Relaxed structures from a DFT study of these cases:
- a 2-atom Ag cluster on bare TaC(100)
- a single Ag adatom on bare TaC(100)
- a 3-atom Ag cluster on bare TaC(100)
- a 4-atom Ag cluster on bare TaC(100)
- a 5-atom Ag cluster on bare TaC(100)
- a 6-atom Ag cluster on bare TaC(100)

They can include metastable forms and reference structures, such as a clean host or a free molecule. Learned potentials proposed many of the starting structures, and made any amorphous part.

A slab (Ag5C52Ta52), relaxed in RPBE with the first 52 atoms held:
109
Lattice="11.3545 0 0 0 11.3545 0 0 0 25.2" pbc="T T F"
C 0 0 2
Ta 2.184 0.437 2
C 4.367 0.873 2
Ta 6.551 1.31 2
C 8.734 1.747 2
Ta 10.918 2.184 2
C 1.747 2.62 2
Ta 3.93 3.057 2
C 6.114 3.494 2
Ta 8.298 3.93 2
C 10.481 4.367 2
Ta 1.31 4.804 2
C 3.494 5.24 2
Ta 5.677 5.677 2
C 7.861 6.114 2
Ta 10.044 6.551 2
C 0.873 6.987 2
Ta 3.057 7.424 2
C 5.24 7.861 2
Ta 7.424 8.298 2
C 9.608 8.734 2
Ta 0.437 9.171 2
C 2.62 9.608 2
Ta 4.804 10.044 2
C 6.987 10.481 2
Ta 9.171 10.918 2
Ta 0 0 4.227
C 2.184 0.437 4.227
Ta 4.367 0.873 4.227
C 6.551 1.31 4.227
Ta 8.734 1.747 4.227
C 10.918 2.184 4.227
Ta 1.747 2.62 4.227
C 3.93 3.057 4.227
Ta 6.114 3.494 4.227
C 8.298 3.93 4.227
Ta 10.481 4.367 4.227
C 1.31 4.804 4.227
Ta 3.494 5.24 4.227
C 5.677 5.677 4.227
Ta 7.861 6.114 4.227
C 10.044 6.551 4.227
Ta 0.873 6.987 4.227
C 3.057 7.424 4.227
Ta 5.24 7.861 4.227
C 7.424 8.298 4.227
Ta 9.608 8.734 4.227
C 0.437 9.171 4.227
Ta 2.62 9.608 4.227
C 4.804 10.044 4.227
Ta 6.987 10.481 4.227
C 9.171 10.918 4.227
Ta 6.552 1.307 6.429
Ta 10.919 2.171 6.438
Ta 3.928 3.042 6.435
Ta 8.298 3.939 6.432
Ta 1.307 4.817 6.433
Ta 5.672 5.682 6.431
Ta 7.436 8.299 6.436
C 0.002 -0.001 6.513
Ta 2.168 0.414 6.465
C 4.364 0.868 6.511
C 8.735 1.748 6.499
C 1.745 2.618 6.514
C 6.113 3.492 6.501
C 10.482 4.369 6.506
C 3.49 5.238 6.503
C 7.863 6.119 6.505
Ta 10.058 6.569 6.459
C 0.873 6.992 6.515
Ta 3.038 7.437 6.454
C 5.24 7.863 6.506
C 9.611 8.737 6.515
Ta 0.441 9.177 6.469
C 2.617 9.605 6.495
Ta 4.789 10.044 6.45
C 6.989 10.48 6.506
Ta 9.191 10.909 6.451
Ta 4.375 0.881 8.621
Ta 8.725 1.752 8.6
Ta 1.745 2.635 8.614
Ta 6.114 3.497 8.599
Ta 10.48 4.359 8.606
Ta 3.5 5.235 8.602
Ta 7.854 6.113 8.605
Ta 5.247 7.849 8.611
Ta 6.995 10.484 8.604
Ta 11.329 0.018 8.682
Ta 0.889 6.974 8.673
Ta 9.599 8.744 8.664
C 0.446 9.173 8.705
Ta 2.621 9.587 8.661
C 2.195 0.455 8.777
C 6.553 1.316 8.792
C 10.91 2.196 8.783
C 3.932 3.057 8.797
C 8.294 3.93 8.79
C 1.313 4.796 8.789
C 5.677 5.673 8.802
C 10.024 6.535 8.799
C 3.067 7.405 8.773
C 7.42 8.297 8.783
C 4.832 10.044 8.786
C 9.154 10.93 8.802
Ag 1.728 11.344 11.125
Ag 10.568 7.205 11.154
Ag 4.152 9.809 11.159
Ag 10.562 10.088 11.338
Ag 1.657 8.492 11.46

A slab (Ag5C52Ta52), relaxed in PBEsol with the first 52 atoms held:
109
Lattice="11.3545 0 0 0 11.3545 0 0 0 25.2" pbc="T T F"
C 0 0 2
Ta 2.184 0.437 2
C 4.367 0.873 2
Ta 6.551 1.31 2
C 8.734 1.747 2
Ta 10.918 2.184 2
C 1.747 2.62 2
Ta 3.93 3.057 2
C 6.114 3.494 2
Ta 8.298 3.93 2
C 10.481 4.367 2
Ta 1.31 4.804 2
C 3.494 5.24 2
Ta 5.677 5.677 2
C 7.861 6.114 2
Ta 10.044 6.551 2
C 0.873 6.987 2
Ta 3.057 7.424 2
C 5.24 7.861 2
Ta 7.424 8.298 2
C 9.608 8.734 2
Ta 0.437 9.171 2
C 2.62 9.608 2
Ta 4.804 10.044 2
C 6.987 10.481 2
Ta 9.171 10.918 2
Ta 0 0 4.227
C 2.184 0.437 4.227
Ta 4.367 0.873 4.227
C 6.551 1.31 4.227
Ta 8.734 1.747 4.227
C 10.918 2.184 4.227
Ta 1.747 2.62 4.227
C 3.93 3.057 4.227
Ta 6.114 3.494 4.227
C 8.298 3.93 4.227
Ta 10.481 4.367 4.227
C 1.31 4.804 4.227
Ta 3.494 5.24 4.227
C 5.677 5.677 4.227
Ta 7.861 6.114 4.227
C 10.044 6.551 4.227
Ta 0.873 6.987 4.227
C 3.057 7.424 4.227
Ta 5.24 7.861 4.227
C 7.424 8.298 4.227
Ta 9.608 8.734 4.227
C 0.437 9.171 4.227
Ta 2.62 9.608 4.227
C 4.804 10.044 4.227
Ta 6.987 10.481 4.227
C 9.171 10.918 4.227
Ta 2.172 0.414 6.419
Ta 6.551 1.306 6.389
Ta 10.919 2.173 6.393
Ta 3.93 3.039 6.393
Ta 8.298 3.94 6.391
Ta 1.307 4.815 6.39
Ta 5.674 5.68 6.39
Ta 10.058 6.57 6.417
Ta 3.04 7.434 6.402
Ta 7.437 8.298 6.395
Ta 0.436 9.174 6.413
C 2.614 9.603 6.438
Ta 4.788 10.043 6.41
Ta 9.189 10.91 6.404
C 0.003 -0.001 6.461
C 4.365 0.866 6.472
C 8.735 1.749 6.457
C 1.746 2.617 6.471
C 6.114 3.492 6.458
C 10.482 4.371 6.465
C 3.492 5.236 6.459
C 7.865 6.119 6.464
C 0.873 6.989 6.463
C 5.241 7.862 6.464
C 9.609 8.737 6.469
C 6.987 10.479 6.465
Ta 4.377 0.883 8.547
Ta 8.723 1.753 8.523
Ta 1.746 2.639 8.537
Ta 6.115 3.497 8.521
Ta 10.481 4.357 8.53
Ta 3.504 5.233 8.524
Ta 7.855 6.112 8.531
Ta 5.249 7.845 8.534
Ta 6.999 10.486 8.531
Ta 11.32 0.029 8.579
Ta 0.904 6.966 8.575
Ta 9.593 8.749 8.578
C 0.449 9.173 8.608
Ta 2.607 9.575 8.554
C 2.194 0.461 8.679
C 6.554 1.316 8.701
C 10.911 2.197 8.693
C 3.932 3.057 8.705
C 8.295 3.929 8.697
C 1.315 4.796 8.696
C 5.678 5.671 8.709
C 10.023 6.531 8.719
C 3.067 7.402 8.684
C 7.421 8.296 8.693
C 4.84 10.043 8.697
C 9.156 10.931 8.719
Ag 1.792 11.277 10.849
Ag 10.614 7.24 10.891
Ag 4.145 9.808 10.875
Ag 10.688 10.014 11.055
Ag 1.674 8.513 11.161

A slab (Ag5C52Ta52), relaxed in RPBE with the first 52 atoms held:
109
Lattice="11.3545 0 0 0 11.3545 0 0 0 25.2" pbc="T T F"
C 0 0 2
Ta 2.184 0.437 2
C 4.367 0.873 2
Ta 6.551 1.31 2
C 8.734 1.747 2
Ta 10.918 2.184 2
C 1.747 2.62 2
Ta 3.93 3.057 2
C 6.114 3.494 2
Ta 8.298 3.93 2
C 10.481 4.367 2
Ta 1.31 4.804 2
C 3.494 5.24 2
Ta 5.677 5.677 2
C 7.861 6.114 2
Ta 10.044 6.551 2
C 0.873 6.987 2
Ta 3.057 7.424 2
C 5.24 7.861 2
Ta 7.424 8.298 2
C 9.608 8.734 2
Ta 0.437 9.171 2
C 2.62 9.608 2
Ta 4.804 10.044 2
C 6.987 10.481 2
Ta 9.171 10.918 2
Ta 0 0 4.227
C 2.184 0.437 4.227
Ta 4.367 0.873 4.227
C 6.551 1.31 4.227
Ta 8.734 1.747 4.227
C 10.918 2.184 4.227
Ta 1.747 2.62 4.227
C 3.93 3.057 4.227
Ta 6.114 3.494 4.227
C 8.298 3.93 4.227
Ta 10.481 4.367 4.227
C 1.31 4.804 4.227
Ta 3.494 5.24 4.227
C 5.677 5.677 4.227
Ta 7.861 6.114 4.227
C 10.044 6.551 4.227
Ta 0.873 6.987 4.227
C 3.057 7.424 4.227
Ta 5.24 7.861 4.227
C 7.424 8.298 4.227
Ta 9.608 8.734 4.227
C 0.437 9.171 4.227
Ta 2.62 9.608 4.227
C 4.804 10.044 4.227
Ta 6.987 10.481 4.227
C 9.171 10.918 4.227
Ta 6.538 1.31 6.435
Ta 8.307 3.928 6.434
Ta 1.311 4.79 6.435
Ta 5.676 5.669 6.434
Ta 10.047 6.559 6.434
Ta 3.057 7.438 6.435
Ta 7.416 8.299 6.434
Ta 9.185 10.918 6.435
C 0.003 0.002 6.514
Ta 2.184 0.437 6.466
C 4.365 0.871 6.514
C 8.737 1.745 6.501
Ta 10.935 2.175 6.452
C 1.75 2.618 6.514
Ta 3.923 3.041 6.452
C 6.115 3.49 6.503
C 10.485 4.367 6.503
C 3.492 5.239 6.501
C 7.861 6.114 6.502
C 0.875 6.989 6.501
C 5.237 7.861 6.503
C 9.608 8.737 6.503
Ta 0.445 9.187 6.452
C 2.619 9.61 6.514
Ta 4.788 10.052 6.452
C 6.986 10.483 6.501
Ta 8.729 1.749 8.599
Ta 6.119 3.501 8.605
Ta 10.475 4.372 8.606
Ta 3.496 5.246 8.599
Ta 7.861 6.114 8.601
Ta 0.872 6.982 8.599
Ta 5.248 7.856 8.606
Ta 9.603 8.727 8.606
Ta 6.993 10.479 8.599
C 2.184 0.437 8.689
Ta 4.392 0.878 8.663
Ta 1.742 2.645 8.663
Ta 2.625 9.583 8.662
Ta 11.33 11.35 8.662
C 6.565 1.312 8.773
C 8.296 3.933 8.793
C 1.308 4.818 8.773
C 5.68 5.679 8.793
C 10.042 6.549 8.793
C 3.059 7.41 8.773
C 7.426 8.295 8.793
C 9.157 10.915 8.773
C 10.908 2.193 8.852
C 3.94 3.067 8.852
C 0.427 9.16 8.852
C 4.814 10.035 8.852
Ag 0.444 1.597 11.171
Ag 3.343 2.175 11.172
Ag 1.021 10.052 11.171
Ag 3.922 10.63 11.171
Ag 2.182 0.436 13.025

A slab (Ag5C52Ta52), relaxed in PBEsol with the first 52 atoms held:
109
Lattice="11.3545 0 0 0 11.3545 0 0 0 25.2" pbc="T T F"
C 0 0 2
Ta 2.184 0.437 2
C 4.367 0.873 2
Ta 6.551 1.31 2
C 8.734 1.747 2
Ta 10.918 2.184 2
C 1.747 2.62 2
Ta 3.93 3.057 2
C 6.114 3.494 2
Ta 8.298 3.93 2
C 10.481 4.367 2
Ta 1.31 4.804 2
C 3.494 5.24 2
Ta 5.677 5.677 2
C 7.861 6.114 2
Ta 10.044 6.551 2
C 0.873 6.987 2
Ta 3.057 7.424 2
C 5.24 7.861 2
Ta 7.424 8.298 2
C 9.608 8.734 2
Ta 0.437 9.171 2
C 2.62 9.608 2
Ta 4.804 10.044 2
C 6.987 10.481 2
Ta 9.171 10.918 2
Ta 0 0 4.227
C 2.184 0.437 4.227
Ta 4.367 0.873 4.227
C 6.551 1.31 4.227
Ta 8.734 1.747 4.227
C 10.918 2.184 4.227
Ta 1.747 2.62 4.227
C 3.93 3.057 4.227
Ta 6.114 3.494 4.227
C 8.298 3.93 4.227
Ta 10.481 4.367 4.227
C 1.31 4.804 4.227
Ta 3.494 5.24 4.227
C 5.677 5.677 4.227
Ta 7.861 6.114 4.227
C 10.044 6.551 4.227
Ta 0.873 6.987 4.227
C 3.057 7.424 4.227
Ta 5.24 7.861 4.227
C 7.424 8.298 4.227
Ta 9.608 8.734 4.227
C 0.437 9.171 4.227
Ta 2.62 9.608 4.227
C 4.804 10.044 4.227
Ta 6.987 10.481 4.227
C 9.171 10.918 4.227
Ta 2.182 0.437 6.417
Ta 6.535 1.312 6.393
Ta 10.931 2.174 6.41
Ta 3.919 3.042 6.411
Ta 8.303 3.928 6.394
Ta 1.307 4.79 6.393
Ta 5.673 5.67 6.394
Ta 10.046 6.558 6.394
Ta 3.057 7.438 6.393
Ta 7.416 8.3 6.394
Ta 0.446 9.186 6.411
Ta 4.788 10.054 6.411
Ta 9.184 10.917 6.393
C 0.001 0.001 6.456
C 4.363 0.873 6.456
C 8.733 1.745 6.459
C 1.746 2.618 6.456
C 6.111 3.492 6.461
C 10.481 4.366 6.461
C 3.49 5.24 6.459
C 7.859 6.114 6.459
C 0.875 6.989 6.459
C 5.238 7.863 6.461
C 9.609 8.737 6.461
C 2.619 9.611 6.456
C 6.985 10.484 6.459
Ta 8.723 1.749 8.525
Ta 6.12 3.503 8.529
Ta 10.471 4.374 8.529
Ta 3.494 5.251 8.525
Ta 7.859 6.114 8.523
Ta 0.87 6.978 8.524
Ta 5.248 7.854 8.529
Ta 9.6 8.726 8.529
Ta 6.996 10.479 8.525
C 2.182 0.437 8.594
Ta 4.399 0.88 8.56
Ta 1.74 2.654 8.56
Ta 2.625 9.574 8.56
Ta 11.32 11.349 8.56
C 6.565 1.313 8.683
C 8.294 3.934 8.701
C 1.306 4.82 8.683
C 5.679 5.679 8.701
C 10.04 6.549 8.701
C 3.058 7.408 8.683
C 7.425 8.295 8.701
C 9.154 10.915 8.683
C 10.906 2.194 8.763
C 3.939 3.068 8.763
C 0.426 9.161 8.764
C 4.813 10.035 8.763
Ag 0.462 1.586 10.894
Ag 3.332 2.159 10.893
Ag 1.035 10.071 10.894
Ag 3.904 10.643 10.894
Ag 2.183 0.438 12.596

A slab (Ag6C52Ta52), relaxed in r2SCAN+rVV10 with the first 52 atoms held:
110
Lattice="11.3545 0 0 0 11.3545 0 0 0 25.2" pbc="T T F"
C 0 0 2
Ta 2.184 0.437 2
C 4.367 0.873 2
Ta 6.551 1.31 2
C 8.734 1.747 2
Ta 10.918 2.184 2
C 1.747 2.62 2
Ta 3.93 3.057 2
C 6.114 3.494 2
Ta 8.298 3.93 2
C 10.481 4.367 2
Ta 1.31 4.804 2
C 3.494 5.24 2
Ta 5.677 5.677 2
C 7.861 6.114 2
Ta 10.044 6.551 2
C 0.873 6.987 2
Ta 3.057 7.424 2
C 5.24 7.861 2
Ta 7.424 8.298 2
C 9.608 8.734 2
Ta 0.437 9.171 2
C 2.62 9.608 2
Ta 4.804 10.044 2
C 6.987 10.481 2
Ta 9.171 10.918 2
Ta 0 0 4.227
C 2.184 0.437 4.227
Ta 4.367 0.873 4.227
C 6.551 1.31 4.227
Ta 8.734 1.747 4.227
C 10.918 2.184 4.227
Ta 1.747 2.62 4.227
C 3.93 3.057 4.227
Ta 6.114 3.494 4.227
C 8.298 3.93 4.227
Ta 10.481 4.367 4.227
C 1.31 4.804 4.227
Ta 3.494 5.24 4.227
C 5.677 5.677 4.227
Ta 7.861 6.114 4.227
C 10.044 6.551 4.227
Ta 0.873 6.987 4.227
C 3.057 7.424 4.227
Ta 5.24 7.861 4.227
C 7.424 8.298 4.227
Ta 9.608 8.734 4.227
C 0.437 9.171 4.227
Ta 2.62 9.608 4.227
C 4.804 10.044 4.227
Ta 6.987 10.481 4.227
C 9.171 10.918 4.227
Ta 2.181 0.445 6.401
Ta 6.546 1.314 6.395
Ta 10.931 2.2 6.421
Ta 3.915 3.071 6.416
Ta 8.309 3.932 6.398
Ta 1.314 4.81 6.426
Ta 5.664 5.68 6.415
Ta 10.062 6.543 6.415
Ta 3.043 7.405 6.428
Ta 7.425 8.293 6.392
Ta 0.442 9.164 6.415
Ta 4.794 10.027 6.405
Ta 9.174 10.924 6.393
C 0.002 0.001 6.498
C 4.364 0.872 6.475
C 8.736 1.751 6.481
C 1.748 2.623 6.482
C 6.115 3.496 6.481
C 10.483 4.369 6.483
C 3.49 5.242 6.457
C 7.86 6.112 6.487
C 0.875 6.986 6.456
C 5.237 7.857 6.495
C 9.608 8.736 6.482
C 2.618 9.607 6.494
C 6.986 10.479 6.475
Ta 4.375 0.873 8.546
Ta 6.984 10.488 8.543
Ta 11.352 0.006 8.572
Ta 8.728 1.746 8.553
Ta 1.769 2.61 8.6
Ta 6.123 3.48 8.555
Ta 10.466 4.38 8.599
C 1.319 4.818 8.64
Ta 3.484 5.214 8.588
Ta 7.872 6.118 8.559
Ta 0.852 6.971 8.584
Ta 5.253 7.877 8.579
Ta 9.585 8.736 8.556
Ta 2.631 9.626 8.578
C 2.189 0.436 8.723
C 6.552 1.306 8.731
C 10.9 2.169 8.744
C 3.939 3.036 8.713
C 8.294 3.93 8.719
C 5.71 5.673 8.701
C 10.027 6.556 8.72
C 3.066 7.434 8.68
C 7.425 8.302 8.731
C 0.423 9.202 8.703
C 4.807 10.045 8.736
C 9.163 10.921 8.722
Ag 5.068 5.509 10.94
Ag 0.508 8.561 10.938
Ag 0.118 2.995 10.984
Ag 2.772 7.014 10.968
Ag 2.596 4.208 11.237
Ag 0.247 5.764 11.223

A slab (Ag6C52Ta52), relaxed in r2SCAN+rVV10 with the first 52 atoms held:
110
Lattice="11.3545 0 0 0 11.3545 0 0 0 25.2" pbc="T T F"
C 0 0 2
Ta 2.184 0.437 2
C 4.367 0.873 2
Ta 6.551 1.31 2
C 8.734 1.747 2
Ta 10.918 2.184 2
C 1.747 2.62 2
Ta 3.93 3.057 2
C 6.114 3.494 2
Ta 8.298 3.93 2
C 10.481 4.367 2
Ta 1.31 4.804 2
C 3.494 5.24 2
Ta 5.677 5.677 2
C 7.861 6.114 2
Ta 10.044 6.551 2
C 0.873 6.987 2
Ta 3.057 7.424 2
C 5.24 7.861 2
Ta 7.424 8.298 2
C 9.608 8.734 2
Ta 0.437 9.171 2
C 2.62 9.608 2
Ta 4.804 10.044 2
C 6.987 10.481 2
Ta 9.171 10.918 2
Ta 0 0 4.227
C 2.184 0.437 4.227
Ta 4.367 0.873 4.227
C 6.551 1.31 4.227
Ta 8.734 1.747 4.227
C 10.918 2.184 4.227
Ta 1.747 2.62 4.227
C 3.93 3.057 4.227
Ta 6.114 3.494 4.227
C 8.298 3.93 4.227
Ta 10.481 4.367 4.227
C 1.31 4.804 4.227
Ta 3.494 5.24 4.227
C 5.677 5.677 4.227
Ta 7.861 6.114 4.227
C 10.044 6.551 4.227
Ta 0.873 6.987 4.227
C 3.057 7.424 4.227
Ta 5.24 7.861 4.227
C 7.424 8.298 4.227
Ta 9.608 8.734 4.227
C 0.437 9.171 4.227
Ta 2.62 9.608 4.227
C 4.804 10.044 4.227
Ta 6.987 10.481 4.227
C 9.171 10.918 4.227
Ta 2.199 0.457 6.416
Ta 6.526 1.321 6.422
Ta 10.93 2.202 6.409
Ta 3.92 3.057 6.429
Ta 8.298 3.93 6.403
Ta 1.32 4.804 6.429
Ta 5.665 5.659 6.409
Ta 10.069 6.54 6.422
Ta 3.042 7.404 6.416
Ta 7.431 8.293 6.395
Ta 0.442 9.155 6.403
Ta 4.799 10.06 6.404
Ta 9.164 10.923 6.395
C 0.002 0.002 6.474
C 4.362 0.876 6.478
C 8.731 1.75 6.481
C 1.747 2.625 6.47
C 6.111 3.493 6.497
C 10.483 4.368 6.497
C 3.494 5.235 6.47
C 7.864 6.11 6.482
C 0.878 6.985 6.478
C 5.239 7.859 6.474
C 9.612 8.733 6.478
C 2.62 9.608 6.478
C 6.983 10.482 6.478
Ta 5.245 7.862 8.543
Ta 9.606 8.741 8.549
Ta 2.62 9.608 8.549
Ta 6.989 10.474 8.549
Ta 11.35 11.353 8.543
Ta 4.364 0.855 8.605
Ta 8.738 1.743 8.553
Ta 1.727 2.611 8.603
C 3.922 3.064 8.636
Ta 6.123 3.513 8.608
Ta 10.472 4.348 8.608
C 1.319 4.797 8.636
Ta 3.513 5.25 8.603
Ta 7.857 6.118 8.553
Ta 0.878 7.005 8.605
C 2.171 0.415 8.742
C 6.569 1.294 8.734
C 10.902 2.172 8.71
C 8.297 3.93 8.726
C 5.693 5.689 8.71
C 10.026 6.567 8.734
C 3.069 7.445 8.741
C 7.424 8.299 8.724
C 0.433 9.18 8.712
C 4.807 10.035 8.712
C 9.171 10.916 8.724
Ag 5.634 1.779 11.013
Ag 10.953 6.078 11.011
Ag 2.821 1.532 11.073
Ag 2.41 6.318 11.076
Ag 1.2 3.834 11.158
Ag 4.026 4.016 11.157

A slab (Ag6C52Ta52), relaxed in r2SCAN+rVV10 with the first 52 atoms held:
110
Lattice="11.3545 0 0 0 11.3545 0 0 0 25.2" pbc="T T F"
C 0 0 2
Ta 2.184 0.437 2
C 4.367 0.873 2
Ta 6.551 1.31 2
C 8.734 1.747 2
Ta 10.918 2.184 2
C 1.747 2.62 2
Ta 3.93 3.057 2
C 6.114 3.494 2
Ta 8.298 3.93 2
C 10.481 4.367 2
Ta 1.31 4.804 2
C 3.494 5.24 2
Ta 5.677 5.677 2
C 7.861 6.114 2
Ta 10.044 6.551 2
C 0.873 6.987 2
Ta 3.057 7.424 2
C 5.24 7.861 2
Ta 7.424 8.298 2
C 9.608 8.734 2
Ta 0.437 9.171 2
C 2.62 9.608 2
Ta 4.804 10.044 2
C 6.987 10.481 2
Ta 9.171 10.918 2
Ta 0 0 4.227
C 2.184 0.437 4.227
Ta 4.367 0.873 4.227
C 6.551 1.31 4.227
Ta 8.734 1.747 4.227
C 10.918 2.184 4.227
Ta 1.747 2.62 4.227
C 3.93 3.057 4.227
Ta 6.114 3.494 4.227
C 8.298 3.93 4.227
Ta 10.481 4.367 4.227
C 1.31 4.804 4.227
Ta 3.494 5.24 4.227
C 5.677 5.677 4.227
Ta 7.861 6.114 4.227
C 10.044 6.551 4.227
Ta 0.873 6.987 4.227
C 3.057 7.424 4.227
Ta 5.24 7.861 4.227
C 7.424 8.298 4.227
Ta 9.608 8.734 4.227
C 0.437 9.171 4.227
Ta 2.62 9.608 4.227
C 4.804 10.044 4.227
Ta 6.987 10.481 4.227
C 9.171 10.918 4.227
Ta 2.189 0.435 6.396
Ta 6.548 1.322 6.402
Ta 10.91 2.181 6.397
Ta 3.941 3.066 6.415
Ta 8.283 3.937 6.417
Ta 1.319 4.806 6.397
Ta 5.675 5.677 6.424
Ta 10.036 6.55 6.393
Ta 3.073 7.418 6.418
C 5.242 7.857 6.449
Ta 7.415 8.283 6.418
Ta 0.448 9.171 6.394
Ta 4.806 10.04 6.43
Ta 9.162 10.915 6.402
C 0 -0.001 6.476
C 4.369 0.874 6.49
C 8.729 1.748 6.478
C 1.746 2.62 6.472
C 6.112 3.495 6.501
C 10.48 4.367 6.472
C 3.493 5.24 6.468
C 7.86 6.112 6.467
C 0.875 6.988 6.491
C 9.608 8.735 6.492
C 2.625 9.608 6.5
C 6.986 10.482 6.499
Ta 11.349 0.003 8.546
Ta 1.739 2.611 8.543
Ta 10.491 4.363 8.544
Ta 5.248 7.823 8.548
Ta 4.363 0.891 8.567
Ta 8.738 1.754 8.553
Ta 6.113 3.502 8.615
Ta 3.465 5.213 8.588
C 5.671 5.699 8.648
Ta 7.896 6.101 8.586
Ta 0.85 6.986 8.565
Ta 9.628 8.747 8.566
Ta 2.606 9.621 8.587
Ta 6.994 10.502 8.586
C 2.178 0.441 8.728
C 6.554 1.313 8.733
C 10.918 2.182 8.722
C 8.307 3.922 8.747
C 1.296 4.796 8.705
C 10.057 6.547 8.709
C 3.048 7.427 8.66
C 7.436 8.302 8.662
C 0.436 9.173 8.734
C 4.801 10.073 8.733
C 9.176 10.92 8.731
C 3.92 3.051 8.757
Ag 3.157 7.123 10.87
Ag 7.42 7.99 10.87
Ag 4.92 9.349 10.962
Ag 4.478 4.554 11.161
Ag 7.213 5.111 11.161
Ag 5.422 6.906 12.255

A slab (Ag6C52Ta52), relaxed in r2SCAN+rVV10 with the first 52 atoms held:
110
Lattice="11.3545 0 0 0 11.3545 0 0 0 25.2" pbc="T T F"
C 0 0 2
Ta 2.184 0.437 2
C 4.367 0.873 2
Ta 6.551 1.31 2
C 8.734 1.747 2
Ta 10.918 2.184 2
C 1.747 2.62 2
Ta 3.93 3.057 2
C 6.114 3.494 2
Ta 8.298 3.93 2
C 10.481 4.367 2
Ta 1.31 4.804 2
C 3.494 5.24 2
Ta 5.677 5.677 2
C 7.861 6.114 2
Ta 10.044 6.551 2
C 0.873 6.987 2
Ta 3.057 7.424 2
C 5.24 7.861 2
Ta 7.424 8.298 2
C 9.608 8.734 2
Ta 0.437 9.171 2
C 2.62 9.608 2
Ta 4.804 10.044 2
C 6.987 10.481 2
Ta 9.171 10.918 2
Ta 0 0 4.227
C 2.184 0.437 4.227
Ta 4.367 0.873 4.227
C 6.551 1.31 4.227
Ta 8.734 1.747 4.227
C 10.918 2.184 4.227
Ta 1.747 2.62 4.227
C 3.93 3.057 4.227
Ta 6.114 3.494 4.227
C 8.298 3.93 4.227
Ta 10.481 4.367 4.227
C 1.31 4.804 4.227
Ta 3.494 5.24 4.227
C 5.677 5.677 4.227
Ta 7.861 6.114 4.227
C 10.044 6.551 4.227
Ta 0.873 6.987 4.227
C 3.057 7.424 4.227
Ta 5.24 7.861 4.227
C 7.424 8.298 4.227
Ta 9.608 8.734 4.227
C 0.437 9.171 4.227
Ta 2.62 9.608 4.227
C 4.804 10.044 4.227
Ta 6.987 10.481 4.227
C 9.171 10.918 4.227
Ta 2.191 0.445 6.428
C 4.365 0.875 6.446
Ta 6.542 1.316 6.427
Ta 10.929 2.179 6.404
Ta 3.929 3.046 6.429
Ta 8.291 3.927 6.393
Ta 1.321 4.793 6.407
Ta 5.677 5.665 6.403
Ta 10.044 6.553 6.397
Ta 3.056 7.426 6.388
Ta 7.423 8.305 6.395
Ta 0.449 9.177 6.407
Ta 4.791 10.051 6.426
Ta 9.168 10.917 6.389
C 0.001 0 6.5
C 8.735 1.746 6.493
C 1.749 2.62 6.474
C 6.115 3.493 6.495
C 10.483 4.367 6.474
C 3.496 5.239 6.499
C 7.861 6.114 6.472
C 0.875 6.985 6.474
C 5.24 7.86 6.492
C 9.61 8.737 6.474
C 2.619 9.607 6.494
C 6.984 10.482 6.503
Ta 4.345 0.888 8.538
Ta 10.473 4.37 8.544
Ta 7.867 6.125 8.543
Ta 0.865 6.975 8.546
Ta 9.614 8.73 8.545
Ta 8.755 1.749 8.568
Ta 1.72 2.638 8.609
Ta 6.147 3.524 8.61
Ta 3.491 5.257 8.583
Ta 5.252 7.844 8.565
Ta 2.605 9.565 8.608
Ta 7.007 10.469 8.596
Ta 11.34 11.347 8.585
C 2.189 0.456 8.662
C 6.571 1.309 8.672
C 10.908 2.189 8.724
C 3.919 3.044 8.662
C 8.304 3.936 8.727
C 1.303 4.816 8.718
C 5.685 5.685 8.722
C 10.045 6.552 8.721
C 3.054 7.418 8.731
C 7.427 8.29 8.729
C 0.426 9.161 8.717
C 4.807 10.023 8.672
C 9.176 10.915 8.734
Ag 6.248 1.324 10.889
Ag 4.3 3.347 10.898
Ag 4.689 10.327 10.889
Ag 2.063 11.333 10.898
Ag 1.723 2.632 11.536
Ag 3.993 1.125 12.422
